Relaxed point defects in Lu3AlO6 (R-3)

Each is one defect in a periodic cell, named by the atoms that it adds and removes. Nearby atoms may have rearranged, and its site needn't be the most stable one. Unless it was free, the lattice is the bulk crystal's, which may come from another functional.

One Lu vacancy (Al8Lu23O48, charge -3), loosely relaxed in r2SCAN:
79
Lattice="0 0 -10.4285 -9.06 5.2308 -3.4762 9.06 5.2308 -3.4762" pbc="T T T"
O 0.577 9.01 -16.233
Lu -1.406 8.718 -15.271
O -3.884 6.306 -14.593
O 2.853 8.045 -14.647
O -5.185 4.157 -13.169
O 3.915 4.167 -13.178
O -1.022 9.1 -13.165
O 7.464 5.284 -12.935
O 0.58 3.81 -12.756
O -1.537 5.437 -12.789
O 0.937 6.439 -12.773
Lu 2.3 8.176 -12.562
Lu -3.707 5.723 -12.512
Lu 5.474 5.82 -12.526
Al 4.539 2.64 -12.15
Lu -1.382 3.456 -11.759
Lu -6.863 4.928 -11.795
Lu 2.263 4.91 -11.802
Lu -0.835 7.314 -11.783
O -5.493 6.637 -11.57
O 3.541 6.642 -11.576
O -3.011 7.61 -11.572
O 0.657 8.897 -11.188
O 2.885 2.859 -11.148
O -3.522 3.92 -11.134
O 5.55 3.957 -11.139
Al -0.026 0.051 -10.402
Al -4.552 7.831 -10.424
Al 4.512 7.846 -10.433
O -0.976 4.157 -9.84
O 1.683 5.07 -9.754
O -7.386 5.018 -9.703
O -0.65 6.847 -9.696
O 1.06 1.148 -9.409
O -3.936 6.395 -9.273
O 5.081 6.396 -9.258
O 3.027 8.055 -9.25
Lu 2.15 2.925 -9.051
Lu 5.927 4.376 -9.054
Lu 0.844 8.379 -9.095
Lu -2.992 4.302 -9.016
Al 0.011 5.242 -8.706
Lu 3.1 6.038 -8.317
Lu -5.921 6.066 -8.295
Lu -2.286 7.518 -8.309
O -0.924 9.241 -8.178
O -3.111 2.415 -8.081
O 3.947 4.011 -8.118
O -5.145 4.056 -8.075
O 0.792 3.913 -7.65
O 1.021 6.641 -7.704
O 7.357 5.375 -7.621
O -1.64 5.483 -7.643
O -5.509 6.526 -6.207
O 3.504 6.493 -6.23
O -2.87 7.616 -6.21
O -0.644 1.495 -6.065
O 2.995 2.814 -5.796
O -3.588 3.835 -5.779
O 5.449 3.814 -5.781
Lu 0.762 3.079 -5.733
Lu -2.241 5.554 -5.581
Lu 1.395 6.992 -5.616
Lu 6.809 5.556 -5.548
Al -0.002 0.008 -5.201
Al 4.531 7.837 -5.209
Lu -2.278 2.248 -4.875
Lu -5.364 4.718 -4.822
Lu 3.674 4.703 -4.816
O -7.528 5.002 -4.685
O -0.942 4.01 -4.646
O 1.513 4.994 -4.632
O -0.572 6.65 -4.644
O 5.138 6.316 -4.198
O 1.069 1.276 -4.139
Al 0.006 5.208 -3.499
O -2.885 2.392 -2.758
Lu 1.417 1.776 -2.092
O -0.569 1.431 -1.207

One Lu vacancy (Al8Lu23O48, charge -2, atomic moments summing to 0.9 μB), loosely relaxed in r2SCAN:
79
Lattice="0 0 -10.4285 -9.06 5.2308 -3.4762 9.06 5.2308 -3.4762" pbc="T T T"
O 0.574 9.009 -16.237
Al 4.526 7.84 -15.631
Lu -1.407 8.71 -15.276
O -3.895 6.306 -14.604
O 2.856 8.044 -14.641
O -5.186 4.157 -13.168
O 3.915 4.17 -13.176
O -1.022 9.109 -13.166
O 7.465 5.288 -12.92
O 0.581 3.809 -12.759
O -1.536 5.435 -12.792
O 0.944 6.435 -12.769
Lu 2.311 8.164 -12.563
Lu -3.708 5.725 -12.519
Lu 5.47 5.802 -12.533
Al 4.534 2.635 -12.156
Al 0.008 10.417 -12.147
Lu -1.385 3.457 -11.76
Lu -6.861 4.921 -11.797
Lu 2.264 4.904 -11.798
Lu -0.835 7.303 -11.786
O -5.494 6.635 -11.569
O 3.561 6.64 -11.567
O -3.008 7.613 -11.575
O 2.875 2.849 -11.159
O 0.66 8.886 -11.181
O -3.519 3.923 -11.132
O 5.547 3.955 -11.138
Al -0.032 0.051 -10.4
Al -4.548 7.832 -10.432
Al 4.511 7.846 -10.41
O -0.977 4.158 -9.834
O -7.392 5.007 -9.696
O 1.685 5.063 -9.743
O -0.652 6.84 -9.695
O 1.056 1.144 -9.405
O -3.937 6.393 -9.275
O 5.094 6.405 -9.246
O 3.024 8.056 -9.248
Lu 2.16 2.913 -9.072
Lu 5.918 4.372 -9.058
Lu 0.841 8.374 -9.082
Lu -3 4.309 -9.021
Al 0.006 5.256 -8.709
Lu 3.106 6.04 -8.308
Lu -5.913 6.06 -8.313
Lu -2.292 7.524 -8.308
O -0.93 9.244 -8.175
O -3.093 2.408 -8.063
O -5.123 4.045 -8.081
O 3.939 4.01 -8.119
O 0.774 3.898 -7.658
O 1.02 6.624 -7.697
O 7.374 5.402 -7.644
O -1.643 5.482 -7.648
O -5.533 6.523 -6.226
O 3.507 6.498 -6.227
O -2.878 7.615 -6.214
O -0.614 1.512 -6.052
O 3 2.815 -5.793
O -3.593 3.835 -5.769
O 5.453 3.818 -5.795
Lu 0.805 3.132 -5.72
Lu -2.245 5.559 -5.584
Lu 6.81 5.558 -5.555
Lu 1.397 6.999 -5.61
Lu -2.303 2.28 -4.833
Lu -5.375 4.725 -4.816
Lu 3.685 4.711 -4.817
O -0.939 4.007 -4.653
O -7.539 5.007 -4.689
O 1.519 5 -4.635
O -0.573 6.645 -4.643
O 1.028 1.293 -4.181
O 5.148 6.315 -4.198
Al 0.007 5.209 -3.497
O -2.889 2.398 -2.754
Lu 1.408 1.779 -2.097
O -0.573 1.431 -1.209

One Al vacancy (Al7Lu24O48, charge -2, atomic moments summing to 0.9 μB), loosely relaxed in r2SCAN:
79
Lattice="0 0 -10.4285 -9.06 5.2308 -3.4762 9.06 5.2308 -3.4762" pbc="T T T"
O 0.576 9.03 -16.241
Lu -1.42 8.656 -15.307
O 2.872 8.027 -14.7
O -3.859 6.31 -14.618
O 5.132 6.306 -14.609
Al 0 5.234 -13.905
O -1.186 8.832 -13.259
O 7.529 5.45 -12.766
O 0.967 6.448 -12.833
O 0.571 3.844 -12.678
O -1.503 5.472 -12.734
Lu 2.309 8.245 -12.58
Lu 5.353 5.749 -12.536
Lu -3.661 5.765 -12.541
Al -4.53 2.618 -12.166
Al 4.53 2.617 -12.166
Lu -1.408 3.475 -11.789
Lu -6.778 4.908 -11.837
Lu 2.237 4.945 -11.788
Lu -0.775 7.359 -11.768
O -5.444 6.663 -11.661
O 3.575 6.666 -11.605
O -2.995 7.619 -11.501
O 5.519 3.957 -11.206
O 2.888 2.864 -11.14
O -3.536 3.973 -11.136
O 0.83 8.63 -11.083
Al -0.001 0.003 -10.429
O -7.046 5.027 -9.799
O -1.033 3.932 -9.716
O 1.672 5.051 -9.72
O -0.67 6.756 -9.644
O 5.093 6.406 -9.358
O 0.949 1.221 -9.288
O -3.977 6.427 -9.26
O 3.032 8.049 -9.211
Lu 2.3 2.957 -9.064
Lu -3.159 4.41 -9.065
Lu 5.986 4.36 -9.069
Lu 0.85 8.325 -9.031
Al 0 5.233 -8.69
Lu -0.85 2.139 -8.348
Lu -5.983 6.103 -8.314
Lu 3.158 6.056 -8.316
Lu -2.299 7.508 -8.317
O -3.034 2.415 -8.171
O 3.979 4.039 -8.122
O -0.95 9.247 -8.096
O -5.093 4.057 -8.024
O 0.672 3.71 -7.737
O -1.671 5.415 -7.66
O 1.033 6.533 -7.664
O 7.041 5.439 -7.585
Al -4.53 2.617 -6.952
Al 4.53 2.617 -6.952
O -0.831 1.839 -6.297
O -5.52 6.508 -6.173
O 3.536 6.492 -6.244
O -2.887 7.603 -6.24
O 2.996 2.849 -5.881
O -3.576 3.801 -5.776
O 5.445 3.804 -5.72
Lu 0.775 3.11 -5.613
Lu -2.237 5.522 -5.592
Lu 1.408 6.994 -5.591
Lu 6.776 5.558 -5.549
Lu -2.31 2.223 -4.804
Lu -5.355 4.715 -4.844
Lu 3.662 4.701 -4.839
O -0.571 6.625 -4.702
O -7.531 5.017 -4.617
O 1.504 4.997 -4.646
O -0.968 4.02 -4.546
O 1.191 1.639 -4.12
O -5.131 4.159 -2.772
O 3.859 4.155 -2.762
O -2.872 2.439 -2.682
Lu 1.419 1.813 -2.072
O -0.579 1.436 -1.142

One interstitial O atom (Al8Lu24O49, charge -2), loosely relaxed in r2SCAN:
81
Lattice="0 0 -10.4285 -9.06 5.2308 -3.4762 9.06 5.2308 -3.4762" pbc="T T T"
Al -4.477 7.851 -15.63
Lu -1.167 8.683 -15.161
O 3.173 8.02 -14.587
O 0.82 8.482 -14.352
Al -0.02 5.223 -13.893
O 3.899 4.155 -13.166
O -1.157 9.205 -13.046
O -1.543 5.461 -12.758
O 0.57 3.815 -12.737
O 7.591 5.398 -12.74
O 0.917 6.374 -12.657
Lu 2.188 8.197 -12.667
Lu -3.731 5.735 -12.538
Lu 5.402 5.698 -12.536
Lu -1.386 3.475 -11.788
Lu -6.942 4.774 -11.75
Lu 2.251 4.915 -11.76
Lu -0.84 7.361 -11.773
O 3.581 6.632 -11.615
O -3.04 7.616 -11.56
O -5.509 6.596 -11.55
O -3.444 3.982 -11.166
O 2.899 2.833 -11.129
O 5.583 3.916 -11.144
O 0.621 8.94 -11.123
Al 4.479 7.83 -10.455
Al -4.558 7.822 -10.414
O -1.007 3.877 -9.694
O 1.653 4.983 -9.69
O -0.652 6.763 -9.692
O -7.363 5.208 -9.615
O 0.947 1.16 -9.305
O -3.958 6.408 -9.261
O 5.065 6.411 -9.288
O 2.989 8.036 -9.253
Lu 2.282 2.886 -9.069
Lu -3.147 4.366 -9.069
Lu 5.873 4.382 -9.06
Lu 0.828 8.339 -8.999
Al 0.001 5.213 -8.672
Lu -0.826 2.073 -8.321
Lu -5.923 6.077 -8.284
Lu 3.091 6.052 -8.276
Lu -2.304 7.519 -8.302
O -1 9.285 -8.233
O -3.002 2.374 -8.109
O -5.129 4.03 -8.111
O 3.904 4.012 -8.078
O 0.649 3.642 -7.677
O -1.68 5.414 -7.696
O 7.357 5.51 -7.674
O 1.003 6.489 -7.647
O 0.644 8.958 -6.275
O -0.669 1.559 -6.23
O -5.52 6.546 -6.211
O 3.552 6.493 -6.221
O -2.84 7.635 -6.23
O 3.01 2.842 -5.761
O -3.615 3.813 -5.822
O 5.459 3.816 -5.809
Lu 0.828 3.124 -5.58
Lu -2.264 5.561 -5.619
Lu 6.809 5.566 -5.629
Lu 1.436 7.048 -5.477
Al -0.016 0.022 -5.185
Lu -2.318 2.295 -4.855
Lu -5.38 4.718 -4.845
Lu 3.704 4.728 -4.816
O -7.535 5.079 -4.779
O -0.622 6.537 -4.688
O -0.96 3.981 -4.615
O 1.533 5.001 -4.585
O 0.98 1.383 -4.162
O -3.887 6.29 -4.2
O 5.264 6.251 -4.197
O -2.869 2.438 -2.76
O -5.187 4.162 -2.77
Lu 1.429 1.82 -2.129
Al -4.46 2.617 -1.749
O -0.582 1.443 -1.167
Al -0.001 0.001 -0.101

One interstitial O atom (Al8Lu24O49, charge -1, atomic moments summing to 0.9 μB), loosely relaxed in r2SCAN:
81
Lattice="0 0 -10.4285 -9.06 5.2308 -3.4762 9.06 5.2308 -3.4762" pbc="T T T"
Al -4.512 7.847 -15.628
Lu -1.344 8.663 -15.199
O 3.085 8.022 -14.603
O 0.695 8.715 -14.562
O -5.173 4.168 -13.187
O 3.888 4.163 -13.162
O -1.123 9.133 -13.055
O 0.928 6.435 -12.75
O 0.567 3.825 -12.733
O 7.584 5.388 -12.747
O -1.533 5.453 -12.75
Lu 2.25 8.204 -12.631
Lu -3.707 5.741 -12.538
Lu 5.383 5.717 -12.537
Lu -1.4 3.467 -11.783
Lu -6.848 4.861 -11.772
Lu 2.236 4.924 -11.775
Lu -0.842 7.335 -11.755
O -5.491 6.621 -11.557
O 3.573 6.645 -11.609
O -3.028 7.613 -11.55
O -3.471 3.968 -11.157
O 2.883 2.845 -11.139
O 5.56 3.927 -11.136
O 0.637 8.918 -11.126
Al -4.546 7.828 -10.41
Al 4.493 7.829 -10.436
O -1.008 3.87 -9.692
O 1.655 4.999 -9.697
O -0.64 6.756 -9.68
O -7.331 5.131 -9.606
O 0.952 1.165 -9.299
O -3.951 6.407 -9.257
O 5.078 6.402 -9.284
O 2.996 8.039 -9.247
Lu 2.288 2.916 -9.073
Lu -3.132 4.364 -9.064
Lu 5.897 4.377 -9.044
Lu 0.834 8.335 -9.012
Al 0.002 5.207 -8.667
Lu -0.827 2.065 -8.308
Lu -5.912 6.08 -8.275
Lu 3.104 6.056 -8.275
Lu -2.293 7.517 -8.305
O -0.979 9.277 -8.187
O -2.999 2.372 -8.099
O -5.113 4.027 -8.098
O 3.922 4.019 -8.083
O 0.648 3.639 -7.678
O -1.674 5.418 -7.687
O 7.375 5.479 -7.669
O 1.012 6.487 -7.64
O -0.65 1.523 -6.227
O -5.531 6.535 -6.203
O 3.538 6.493 -6.212
O -2.867 7.628 -6.232
O 0.689 8.937 -6.245
O 3.015 2.835 -5.768
O -3.609 3.808 -5.806
O 5.469 3.819 -5.801
Lu 0.834 3.11 -5.584
Lu -2.264 5.545 -5.615
Lu 6.811 5.561 -5.615
Lu 1.421 7.012 -5.508
Al -0.002 0.004 -5.172
Lu -2.308 2.279 -4.845
Lu -5.378 4.717 -4.833
Lu 3.705 4.72 -4.817
O -7.54 5.066 -4.741
O -0.623 6.556 -4.683
O -0.959 3.98 -4.623
O 1.528 4.988 -4.6
O 0.994 1.361 -4.167
O -3.885 6.298 -4.195
O 5.241 6.266 -4.192
Al -0.024 5.219 -3.48
O -2.874 2.42 -2.755
Lu 1.418 1.813 -2.125
Al -4.483 2.611 -1.737
O -0.582 1.441 -1.16
Al -0.003 0.015 -0.079

One interstitial Lu atom (Al8Lu25O48, charge +3), loosely relaxed in r2SCAN:
81
Lattice="0 0 -10.4285 -9.06 5.2308 -3.4762 9.06 5.2308 -3.4762" pbc="T T T"
Al 0 10.46 -17.323
O 0.573 9.067 -16.037
Lu -1.633 8.43 -15.513
O 2.958 8.084 -14.676
O -1.042 9.033 -13.252
O 3.846 4.155 -13.17
O 0.58 3.805 -12.777
O -1.476 5.474 -12.801
O 0.97 6.475 -12.838
Lu -3.6 5.795 -12.675
O 7.564 5.43 -12.564
Lu 2.337 8.179 -12.601
Lu 5.332 5.732 -12.516
Lu -6.484 4.832 -12.036
Lu -1.416 3.476 -11.898
Lu 2.212 4.922 -11.788
Lu -0.795 7.303 -11.793
O -5.403 6.639 -11.692
O 3.572 6.655 -11.618
O -2.959 7.627 -11.588
Al 0.002 10.456 -11.604
O -3.526 3.978 -11.266
O 5.523 3.856 -11.201
O 2.834 2.825 -11.121
O 0.693 8.921 -11.09
O -1.032 4.069 -9.869
O -7.302 5.041 -9.778
O 1.676 5.055 -9.694
O -0.59 6.842 -9.706
O 5.123 6.382 -9.361
O -4.005 6.446 -9.326
O 3.006 8.054 -9.301
Lu -3.22 4.447 -9.2
O 0.921 1.193 -9.087
Lu 5.914 4.347 -9.125
Lu 2.297 2.979 -9.039
Lu 0.866 8.346 -8.976
Al 0.02 5.314 -8.731
Lu -0.945 2.429 -8.562
Lu -2.305 7.497 -8.421
Lu -5.93 6.121 -8.317
Lu 3.158 6.085 -8.311
O -3.05 2.464 -8.219
O 3.977 4.04 -8.142
O -5.127 4.086 -8.112
O -0.957 9.226 -7.944
O -1.684 5.417 -7.79
O 0.579 3.75 -7.726
O 7.386 5.398 -7.616
O 1.029 6.592 -7.643
Lu -0.003 0.002 -7.4
Al -4.537 2.618 -7.004
Al 4.535 2.62 -7.003
O -3.008 7.533 -6.392
O -0.719 1.624 -6.309
O -5.633 6.53 -6.231
O 3.538 6.483 -6.217
O 2.965 2.833 -5.884
O -3.581 3.77 -5.85
O 5.472 3.83 -5.825
Lu 0.807 3.165 -5.65
Lu -2.241 5.449 -5.724
Lu 1.429 6.982 -5.56
Lu 6.797 5.535 -5.502
Al 4.592 7.786 -5.255
Lu -5.342 4.716 -4.946
Lu -2.336 2.265 -4.841
Lu 3.69 4.685 -4.836
O 1.509 4.996 -4.665
O -0.61 6.589 -4.739
O -0.976 3.978 -4.635
O -7.514 5.017 -4.468
O -3.851 6.293 -4.314
O 5.195 6.272 -4.169
O 0.983 1.365 -4.14
Al -0.001 5.222 -3.526
O -5.022 4.09 -2.916
O -2.84 2.317 -2.755
Lu 1.395 1.804 -2.023
Al 4.447 2.59 -1.779
O -0.591 1.443 -0.991

One interstitial Lu atom (Al8Lu25O48, charge +2, atomic moments summing to 0.6 μB), loosely relaxed in r2SCAN:
81
Lattice="0 0 -10.4285 -9.06 5.2308 -3.4762 9.06 5.2308 -3.4762" pbc="T T T"
O 0.569 9.07 -15.986
Lu -1.612 8.442 -15.522
O 2.972 8.043 -14.711
Al 9.059 5.23 -13.765
O -1.173 8.829 -13.405
O 0.976 6.489 -12.862
O 0.581 3.813 -12.764
O -1.468 5.481 -12.799
Lu -3.598 5.791 -12.676
Lu 2.367 8.196 -12.635
O 7.568 5.43 -12.511
Lu 5.332 5.727 -12.513
Lu -6.508 4.845 -12.048
Lu -1.413 3.483 -11.892
Lu 2.215 4.932 -11.803
Lu -0.79 7.31 -11.805
O -5.384 6.66 -11.743
O 3.568 6.661 -11.626
O -2.954 7.623 -11.561
O -0.59 1.446 -11.38
Al -0.001 10.46 -11.443
O -3.521 3.98 -11.265
O 5.478 3.863 -11.234
O 2.831 2.835 -11.122
O 0.728 8.901 -11.051
Al -4.525 7.847 -10.489
O -1.034 4.095 -9.874
O -7.058 5.032 -9.931
O 1.682 5.073 -9.718
O -0.59 6.857 -9.695
O 5.131 6.37 -9.385
O -4.014 6.449 -9.326
O 3.012 8.049 -9.286
Lu 5.914 4.313 -9.16
Lu -3.217 4.449 -9.202
O 0.918 1.19 -9.034
Lu 2.293 2.98 -9.038
Lu 0.869 8.341 -8.936
Al 0.019 5.313 -8.746
Lu -0.943 2.402 -8.571
Lu -2.312 7.495 -8.417
O -3.077 2.469 -8.267
Lu -5.936 6.122 -8.331
Lu 3.164 6.075 -8.326
O 3.984 4.039 -8.15
O -5.125 4.092 -8.085
O -0.958 9.226 -7.903
O 0.607 3.784 -7.758
O -1.688 5.42 -7.789
O 7.345 5.378 -7.576
O 1.04 6.589 -7.644
Lu 0 0 -7.167
Al -4.534 2.619 -7.013
O -0.829 1.832 -6.453
O -3.031 7.518 -6.399
O -5.645 6.52 -6.22
O 3.551 6.468 -6.241
O 2.951 2.832 -5.908
O -3.579 3.76 -5.848
O 5.465 3.827 -5.81
Lu 0.778 3.183 -5.682
Lu -2.246 5.45 -5.726
Lu 1.432 6.985 -5.56
Lu 6.789 5.536 -5.462
Al 4.592 7.787 -5.271
Lu -2.334 2.259 -4.853
Lu -5.336 4.71 -4.94
Lu 3.679 4.683 -4.849
O -0.602 6.562 -4.79
O 1.505 4.991 -4.672
O -0.982 3.976 -4.608
O -7.511 5.017 -4.424
O -3.852 6.289 -4.313
O 5.187 6.265 -4.168
O 0.986 1.409 -4.101
Al -0.004 5.225 -3.536
O -4.996 4.078 -2.921
O 3.825 4.15 -2.765
O -2.826 2.312 -2.743
Lu 1.4 1.811 -1.987
Al 4.447 2.589 -1.794

One interstitial Al atom (Al9Lu24O48, charge +3), loosely relaxed in r2SCAN:
81
Lattice="0 0 -10.4285 -9.06 5.2308 -3.4762 9.06 5.2308 -3.4762" pbc="T T T"
O 0.539 9.127 -15.824
Lu -1.614 8.449 -15.401
O 2.97 8.063 -14.644
Al 0.001 10.46 -14.44
O -0.934 9.239 -13.358
O 3.849 4.156 -13.153
O 0.574 3.775 -12.786
O -1.476 5.454 -12.79
O 0.962 6.451 -12.821
Lu -3.605 5.784 -12.656
Lu 2.298 8.168 -12.598
Lu 5.348 5.733 -12.491
O 7.637 5.435 -12.35
Lu -6.508 4.84 -11.919
Lu -1.406 3.468 -11.841
Lu 2.208 4.901 -11.776
Lu -0.792 7.327 -11.8
O -5.392 6.644 -11.652
O 3.569 6.649 -11.618
O -2.941 7.653 -11.629
O -0.579 1.435 -11.338
O 5.498 3.859 -11.169
O -3.514 3.969 -11.239
O 0.662 8.945 -11.151
O 2.795 2.788 -11.12
Al 0.001 0.001 -10.273
O -7.539 5.034 -9.876
O -1.022 4.052 -9.817
O 1.676 5.051 -9.676
O -0.602 6.858 -9.716
O 5.108 6.404 -9.343
O -3.985 6.456 -9.313
O 2.983 8.079 -9.311
Lu -3.206 4.446 -9.176
Lu 5.925 4.387 -9.123
Lu 2.293 2.963 -9.02
Lu 0.844 8.396 -9.017
O 0.887 1.133 -8.875
Al 0.016 5.322 -8.721
Lu -0.935 2.409 -8.447
Lu -2.301 7.511 -8.364
Lu -5.949 6.117 -8.318
Lu 3.142 6.102 -8.301
O -3.056 2.469 -8.176
O -5.157 4.088 -8.153
O 3.973 4.048 -8.142
O -0.952 9.243 -7.861
O -1.679 5.434 -7.766
O 0.597 3.772 -7.692
O 7.417 5.418 -7.676
O 1.017 6.647 -7.642
Al -4.558 2.631 -6.995
Al 4.558 2.634 -6.996
O -0.59 1.417 -6.403
O -2.996 7.551 -6.34
O -5.638 6.512 -6.237
O 3.539 6.488 -6.2
O 2.994 2.84 -5.867
O -3.598 3.783 -5.837
O 5.505 3.84 -5.835
Lu -2.248 5.46 -5.704
Lu 0.839 3.138 -5.645
Lu 6.852 5.533 -5.543
Lu 1.424 6.993 -5.541
Al 4.602 7.788 -5.242
Al 0.003 0.002 -4.979
Lu -5.352 4.713 -4.887
Lu -2.318 2.256 -4.843
Lu 3.714 4.692 -4.826
O -0.959 3.953 -4.678
O 1.521 4.996 -4.665
O -0.609 6.579 -4.701
O -7.527 5.012 -4.385
O -3.864 6.29 -4.289
O 0.984 1.333 -4.197
O 5.25 6.258 -4.166
Al 0.002 5.198 -3.519
O -5.042 4.091 -2.861
O -2.82 2.324 -2.762
Lu 1.365 1.76 -2.062
Al 4.444 2.584 -1.768

One interstitial Al atom (Al9Lu24O48, charge +2, atomic moments summing to 0.5 μB), relaxed in r2SCAN:
81
Lattice="0 0 -10.4285 -9.06 5.2308 -3.4762 9.06 5.2308 -3.4762" pbc="T T T"
O 0.537 9.12 -15.755
Lu -1.617 8.458 -15.448
O 2.979 8.056 -14.671
Al -9.059 5.23 -13.659
O -0.947 9.219 -13.354
O 3.851 4.149 -13.18
O 0.561 3.736 -12.803
O -1.471 5.447 -12.799
O 0.961 6.424 -12.839
Lu -3.597 5.773 -12.65
Lu 2.301 8.155 -12.626
Lu 5.352 5.738 -12.506
O 7.631 5.435 -12.279
Lu -6.516 4.832 -11.975
Lu -1.398 3.471 -11.819
Lu 2.208 4.866 -11.808
Lu -0.785 7.331 -11.817
O -5.387 6.636 -11.668
O -2.943 7.656 -11.653
O 3.567 6.64 -11.634
O 5.487 3.853 -11.194
O -3.498 3.958 -11.229
O 0.691 8.901 -11.208
O -0.598 1.494 -11.13
O 2.783 2.773 -11.126
O -7.511 5.032 -9.877
O -1.027 4.118 -9.814
O 1.67 5.055 -9.705
O -0.61 6.916 -9.706
O 5.084 6.417 -9.365
O -3.981 6.465 -9.322
O 2.957 8.11 -9.327
Lu -3.201 4.46 -9.174
Lu 5.912 4.391 -9.148
Lu 2.295 2.96 -9.03
Lu 0.803 8.505 -9.028
O 0.894 1.134 -8.801
Al 0.019 5.354 -8.727
Lu -0.924 2.402 -8.504
Lu -5.955 6.116 -8.343
Lu 3.112 6.12 -8.332
Lu -2.306 7.516 -8.34
O -3.051 2.479 -8.193
O -5.158 4.085 -8.179
O 3.967 4.055 -8.156
O -1.68 5.452 -7.754
O 0.595 3.783 -7.721
O 7.364 5.413 -7.732
O -0.992 9.198 -7.662
O 1.01 6.665 -7.65
Al 0 0.001 -7.434
Al -4.57 2.64 -7.014
Al 4.572 2.639 -7.013
O -0.603 1.442 -6.403
O -3.049 7.515 -6.336
O -5.683 6.475 -6.232
O 3.543 6.491 -6.228
O 3.016 2.852 -5.888
O 5.545 3.848 -5.851
O -3.606 3.782 -5.846
Lu 0.847 3.146 -5.675
Lu -2.261 5.46 -5.699
Lu 6.965 5.516 -5.552
Lu 1.416 6.995 -5.554
Al 4.629 7.769 -5.25
Al 0.001 0 -4.885
Lu -2.316 2.246 -4.868
Lu -5.353 4.708 -4.865
Lu 3.743 4.709 -4.856
O -0.957 3.953 -4.702
O 1.529 4.999 -4.681
O -0.619 6.578 -4.716
O 1.007 1.38 -4.257
O -3.881 6.282 -4.278
O -7.467 5.003 -4.181
O 5.269 6.255 -4.174
Al 0 5.183 -3.537
O -4.981 4.064 -2.86
O -2.765 2.303 -2.756
Lu 1.295 1.673 -2.076
Al 4.415 2.57 -1.774

O in place of one Lu atom (Al8Lu23O49, charge +1, atomic moments summing to 1.8 μB), loosely relaxed in r2SCAN:
80
Lattice="0 0 -10.4285 -9.06 5.2308 -3.4762 9.06 5.2308 -3.4762" pbc="T T T"
O 0.593 9.008 -16.247
Al 4.529 7.844 -15.611
Lu -1.36 8.678 -15.235
O 2.887 8.036 -14.617
O -5.179 4.158 -13.163
O 3.925 4.165 -13.183
O -0.969 9.131 -13.134
O 7.511 5.33 -12.894
O 0.595 3.81 -12.767
O -1.514 5.431 -12.769
O 0.985 6.433 -12.768
Lu 5.417 5.689 -12.567
Lu -3.698 5.73 -12.532
Lu 2.356 8.13 -12.549
Al 0.075 10.271 -12.03
Lu -1.373 3.451 -11.76
Lu -6.837 4.907 -11.777
Lu 2.269 4.897 -11.789
Lu -0.819 7.282 -11.767
O -5.486 6.633 -11.577
O 3.695 6.643 -11.568
O -2.992 7.627 -11.597
O 2.862 2.82 -11.198
O -3.493 3.94 -11.119
O 5.577 3.951 -11.129
O 0.709 8.847 -11.094
Al 0.022 0.078 -10.411
Al 4.462 7.854 -10.318
O -0.947 4.137 -9.801
O -7.411 4.959 -9.669
O 1.691 5.067 -9.741
O -0.668 6.848 -9.671
O 1.029 1.159 -9.329
O -3.942 6.415 -9.287
O 5.097 6.435 -9.239
O 2.997 8.063 -9.228
Lu 2.216 2.902 -9.123
Lu -3.021 4.427 -9.063
Lu 5.945 4.394 -9.059
Lu 0.834 8.356 -8.996
Al -0.001 5.299 -8.722
Lu -5.906 6.05 -8.359
Lu 3.115 6.031 -8.291
Lu -2.313 7.553 -8.287
O -4.988 3.981 -8.117
O 3.945 4.015 -8.145
O -0.954 9.276 -8.106
O -2.816 2.354 -8.048
O -1.381 2.002 -7.875
O 0.706 3.854 -7.725
O -1.654 5.489 -7.655
O 7.468 5.518 -7.723
O 1.018 6.556 -7.663
Al 4.52 2.618 -6.986
O -1.028 1.788 -6.562
O -5.557 6.511 -6.286
O 3.52 6.497 -6.218
O -2.857 7.642 -6.198
O 2.987 2.816 -5.815
O -3.607 3.836 -5.779
O 5.47 3.839 -5.836
Lu 0.811 3.155 -5.679
Lu -2.238 5.572 -5.589
Lu 6.827 5.564 -5.582
Lu 1.419 6.999 -5.583
Al -4.521 7.845 -5.213
Lu 3.697 4.708 -4.846
Lu -5.39 4.756 -4.805
Lu -2.376 2.343 -4.742
O -7.548 5.043 -4.68
O 1.51 4.964 -4.673
O -0.946 3.99 -4.645
O -0.561 6.64 -4.621
O 0.917 1.344 -4.349
O -3.903 6.309 -4.197
O 5.178 6.287 -4.192
Al 0.014 5.209 -3.485
O -2.896 2.408 -2.707
Lu 1.398 1.783 -2.192
O -0.553 1.44 -1.211
